Relaxed crystal structures

LiPd3NbTe4 (P-43m), relaxed in PBE:
{"group": "P-43m", "cell": {"a": 6.24}, "sites": [["Li", "1a", 0, 0, 0], ["Pd", "3c", 0, 0.5, 0.5], ["Nb", "1b", 0.5, 0.5, 0.5], ["Te", "4e", 0.2537, 0.2537, 0.2537]]}

Pd9Te8 (Fm-3m), relaxed in PBE:
{"group": "Fm-3m", "cell": {"a": 11.925}, "sites": [["Pd", "4b", 0.5, 0.5, 0.5], ["Pd", "32f", 0.1224, 0.1224, 0.1224], ["Te", "8c", 0.25, 0.25, 0.25], ["Te", "24e", 0.2647, 0, 0]]}

Sc2PdTe (Fm-3m), relaxed in PBE:
{"group": "Fm-3m", "cell": {"a": 6.928}, "sites": [["Sc", "8c", 0.25, 0.25, 0.25], ["Pd", "4b", 0.5, 0.5, 0.5], ["Te", "4a", 0, 0, 0]]}

Pd3VTe4 (P-43m), relaxed in PBE:
{"group": "P-43m", "cell": {"a": 6.127}, "sites": [["Pd", "3c", 0, 0.5, 0.5], ["V", "1b", 0.5, 0.5, 0.5], ["Te", "4e", 0.2552, 0.2552, 0.2552]]}
